Relaxed structures from a DFT study of these cases:
- Ag in place of one Ir atom in the top plane of the stepped Ir(211) surface
- Ag in place of one Ir atom 0.7 Å below the stepped Ir(211) surface
- Ag in place of one Ir atom 2.2 Å below the stepped Ir(211) surface
- Ag in place of one Ir atom 4.6 Å below the stepped Ir(211) surface

They can include metastable forms, forms that only their symmetry keeps from distorting, and reference structures, such as a clean host or a free molecule. Many lattices were held, and may come from another functional. Learned potentials proposed many of the starting structures, and made any amorphous part.

A slab (56 Ir atoms), relaxed in rev-vdW-DF2 with the first 16 atoms held:
56
Lattice="8.6346 0 0 -1.7269 8.4602 0 0 0 23.7" pbc="T T F"
Ir 4.317 1.762 5.5
Ir 6.044 3.878 5.5
Ir -0.864 5.993 5.5
Ir 0.864 8.108 5.5
Ir 6.908 1.41 6.288
Ir 0 3.525 6.288
Ir 1.727 5.64 6.288
Ir 3.454 7.755 6.288
Ir 0.864 1.058 7.076
Ir 2.59 3.173 7.076
Ir 4.317 5.288 7.076
Ir 6.044 7.403 7.076
Ir 3.454 0.705 7.865
Ir 5.181 2.82 7.865
Ir 6.908 4.935 7.865
Ir 0 7.05 7.865
Ir 6.065 0.336 8.623
Ir 7.792 2.451 8.623
Ir 0.884 4.566 8.624
Ir 2.611 6.681 8.624
Ir 1.739 2.106 9.433
Ir 3.466 4.221 9.433
Ir 5.192 6.336 9.433
Ir -1.715 8.451 9.433
Ir 4.327 1.755 10.204
Ir 6.054 3.87 10.204
Ir -0.854 5.985 10.204
Ir 0.873 8.1 10.204
Ir 6.918 1.403 10.982
Ir 0.01 3.518 10.982
Ir 1.737 5.633 10.982
Ir 3.464 7.748 10.982
Ir 0.87 1.053 11.794
Ir 2.597 3.168 11.794
Ir 4.324 5.283 11.794
Ir 6.051 7.398 11.794
Ir 3.451 0.708 12.543
Ir 5.178 2.823 12.543
Ir 6.905 4.938 12.543
Ir -0.003 7.054 12.543
Ir 6.071 0.331 13.328
Ir 7.798 2.447 13.328
Ir 0.891 4.561 13.328
Ir 2.618 6.676 13.328
Ir 1.745 2.101 14.205
Ir 3.472 4.216 14.205
Ir 5.199 6.331 14.205
Ir -1.709 8.447 14.205
Ir 4.323 1.759 14.862
Ir 6.05 3.874 14.862
Ir -0.858 5.989 14.861
Ir 0.869 8.104 14.862
Ir 6.854 1.455 15.574
Ir -0.054 3.57 15.574
Ir 1.673 5.685 15.574
Ir 3.4 7.8 15.574

A slab (1 Ag and 55 Ir atoms), relaxed in rev-vdW-DF2 with the first 16 atoms held:
56
Lattice="8.6346 0 0 -1.7269 8.4602 0 0 0 23.7" pbc="T T F"
Ir 4.317 1.762 5.5
Ir 6.044 3.878 5.5
Ir -0.864 5.993 5.5
Ir 0.864 8.108 5.5
Ir 6.908 1.41 6.288
Ir 0 3.525 6.288
Ir 1.727 5.64 6.288
Ir 3.454 7.755 6.288
Ir 0.864 1.058 7.076
Ir 2.59 3.173 7.076
Ir 4.317 5.288 7.076
Ir 6.044 7.403 7.076
Ir 3.454 0.705 7.865
Ir 5.181 2.82 7.865
Ir 6.908 4.935 7.865
Ir 0 7.05 7.865
Ir 6.062 0.333 8.623
Ir 7.788 2.45 8.63
Ir 0.884 4.569 8.63
Ir 2.613 6.684 8.623
Ir 1.74 2.104 9.43
Ir 3.466 4.219 9.429
Ir 5.191 6.337 9.434
Ir -1.714 8.451 9.429
Ir 4.326 1.754 10.203
Ir 6.05 3.869 10.199
Ir -0.854 5.989 10.199
Ir 0.873 8.1 10.203
Ir 6.915 1.401 10.978
Ir 0.001 3.524 10.99
Ir 1.737 5.634 10.978
Ir 3.46 7.75 10.991
Ir 0.869 1.056 11.787
Ir 2.593 3.167 11.787
Ir 4.318 5.284 11.787
Ir 6.047 7.402 11.787
Ir 5.175 2.817 12.537
Ir 6.901 4.94 12.532
Ir 0.001 7.056 12.537
Ir 3.459 0.7 12.569
Ir 6.066 0.325 13.347
Ir 7.786 2.447 13.311
Ir 0.887 4.572 13.311
Ir 2.621 6.681 13.347
Ir 5.216 6.316 14.142
Ir 1.748 2.097 14.212
Ir 3.461 4.228 14.19
Ir -1.723 8.454 14.19
Ir 4.321 1.79 14.85
Ir 0.836 8.099 14.85
Ir 6.032 3.88 14.854
Ir -0.869 6.003 14.854
Ir 6.913 1.519 15.573
Ir -0.069 3.581 15.562
Ir 1.621 5.613 15.573
Ag 3.474 7.738 15.88

A slab (1 Ag and 55 Ir atoms), relaxed in rev-vdW-DF2 with the first 16 atoms held:
56
Lattice="8.6346 0 0 -1.7269 8.4602 0 0 0 23.7" pbc="T T F"
Ir 4.317 1.762 5.5
Ir 6.044 3.878 5.5
Ir -0.864 5.993 5.5
Ir 0.864 8.108 5.5
Ir 6.908 1.41 6.288
Ir 0 3.525 6.288
Ir 1.727 5.64 6.288
Ir 3.454 7.755 6.288
Ir 0.864 1.058 7.076
Ir 2.59 3.173 7.076
Ir 4.317 5.288 7.076
Ir 6.044 7.403 7.076
Ir 3.454 0.705 7.865
Ir 5.181 2.82 7.865
Ir 6.908 4.935 7.865
Ir 0 7.05 7.865
Ir 6.062 0.338 8.626
Ir 7.791 2.449 8.617
Ir 0.885 4.565 8.625
Ir 2.612 6.682 8.617
Ir 1.74 2.103 9.431
Ir 3.468 4.22 9.431
Ir 5.192 6.338 9.426
Ir -1.718 8.451 9.426
Ir 4.325 1.756 10.213
Ir 6.053 3.874 10.2
Ir -0.864 5.993 10.21
Ir 0.869 8.1 10.2
Ir 6.912 1.404 10.973
Ir 0.005 3.523 10.975
Ir 1.73 5.635 10.975
Ir 3.46 7.752 10.973
Ir 0.866 1.05 11.785
Ir 2.597 3.167 11.795
Ir 4.325 5.287 11.784
Ir 6.049 7.399 11.794
Ir 6.897 4.935 12.534
Ir -0.002 7.061 12.534
Ir 3.467 0.72 12.571
Ir 5.168 2.804 12.571
Ir 6.043 0.354 13.313
Ir 7.789 2.44 13.328
Ir 0.881 4.568 13.324
Ir 2.621 6.685 13.328
Ir 1.704 2.106 14.138
Ir 3.458 4.254 14.138
Ir 5.197 6.326 14.201
Ir -1.705 8.448 14.201
Ir 6.075 3.887 14.853
Ir -0.861 5.99 14.863
Ir 0.861 8.075 14.853
Ir 6.81 1.42 15.547
Ag 4.094 1.945 15.53
Ir 3.424 7.848 15.547
Ir -0.048 3.57 15.577
Ir 1.673 5.677 15.578

A slab (1 Ag and 55 Ir atoms), relaxed in rev-vdW-DF2 with the first 16 atoms held:
56
Lattice="8.6346 0 0 -1.7269 8.4602 0 0 0 23.7" pbc="T T F"
Ir 4.317 1.762 5.5
Ir 6.044 3.878 5.5
Ir -0.864 5.993 5.5
Ir 0.864 8.108 5.5
Ir 6.908 1.41 6.288
Ir 0 3.525 6.288
Ir 1.727 5.64 6.288
Ir 3.454 7.755 6.288
Ir 0.864 1.058 7.076
Ir 2.59 3.173 7.076
Ir 4.317 5.288 7.076
Ir 6.044 7.403 7.076
Ir 3.454 0.705 7.865
Ir 5.181 2.82 7.865
Ir 6.908 4.935 7.865
Ir 0 7.05 7.865
Ir 6.061 0.338 8.626
Ir 7.793 2.453 8.619
Ir 0.881 4.569 8.622
Ir 2.609 6.679 8.619
Ir 1.738 2.107 9.435
Ir 3.464 4.221 9.435
Ir 5.192 6.337 9.43
Ir -1.716 8.451 9.43
Ir 4.331 1.751 10.218
Ir 6.048 3.872 10.204
Ir -0.853 5.984 10.202
Ir 0.87 8.105 10.204
Ir 6.944 1.433 10.945
Ir 3.439 7.715 10.945
Ir 0.01 3.524 10.982
Ir 1.73 5.631 10.982
Ir 0.85 1.051 11.796
Ir 2.597 3.168 11.797
Ir 4.321 5.302 11.796
Ir 6.079 7.374 11.769
Ir 3.422 0.715 12.547
Ir 5.165 2.849 12.547
Ir 6.899 4.943 12.542
Ir -0.009 7.057 12.542
Ag 6.081 0.323 13.273
Ir 7.818 2.479 13.337
Ir 0.888 4.562 13.338
Ir 2.589 6.65 13.337
Ir 1.752 2.102 14.217
Ir 3.471 4.209 14.216
Ir 0.043 0.001 14.255
Ir 5.189 6.303 14.256
Ir 4.335 1.748 14.883
Ir 6.047 3.869 14.86
Ir -0.87 5.998 14.861
Ir 0.872 8.107 14.86
Ir 6.896 1.466 15.583
Ir -0.055 3.571 15.591
Ir 1.671 5.685 15.591
Ir 3.397 7.756 15.582

A slab (1 Ag and 55 Ir atoms), relaxed in rev-vdW-DF2 with the first 16 atoms held:
56
Lattice="8.6346 0 0 -1.7269 8.4602 0 0 0 23.7" pbc="T T F"
Ir 4.317 1.762 5.5
Ir 6.044 3.878 5.5
Ir -0.864 5.993 5.5
Ir 0.864 8.108 5.5
Ir 6.908 1.41 6.288
Ir 0 3.525 6.288
Ir 1.727 5.64 6.288
Ir 3.454 7.755 6.288
Ir 0.864 1.058 7.076
Ir 2.59 3.173 7.076
Ir 4.317 5.288 7.076
Ir 6.044 7.403 7.076
Ir 3.454 0.705 7.865
Ir 5.181 2.82 7.865
Ir 6.908 4.935 7.865
Ir 0 7.05 7.865
Ir 6.064 0.335 8.624
Ir 7.792 2.452 8.624
Ir 0.876 4.551 8.601
Ir 2.624 6.691 8.601
Ir 1.739 2.117 9.441
Ir 3.485 4.205 9.416
Ir 5.181 6.333 9.441
Ir -1.715 8.451 9.433
Ir 4.324 1.755 10.207
Ir 6.053 3.873 10.207
Ir -0.882 5.99 10.198
Ir 0.862 8.126 10.198
Ir 6.917 1.402 10.99
Ir -0.02 3.481 10.987
Ag 1.738 5.631 10.991
Ir 3.493 7.784 10.987
Ir 0.872 1.052 11.8
Ir 2.606 3.138 11.818
Ir 4.355 5.279 11.818
Ir 6.051 7.396 11.8
Ir 3.452 0.693 12.546
Ir 5.181 2.82 12.546
Ir 6.919 4.94 12.546
Ir -0.025 7.071 12.574
Ir 6.077 0.331 13.335
Ir 7.799 2.44 13.335
Ir 0.879 4.551 13.373
Ir 2.625 6.689 13.373
Ir 1.752 2.095 14.216
Ir 3.474 4.214 14.202
Ir 5.207 6.325 14.216
Ir -1.713 8.449 14.209
Ir 4.33 1.76 14.869
Ir 6.05 3.866 14.87
Ir -0.856 5.986 14.885
Ir 0.872 8.103 14.885
Ir 6.862 1.448 15.599
Ir -0.063 3.558 15.583
Ir 1.674 5.685 15.59
Ir 3.41 7.811 15.583
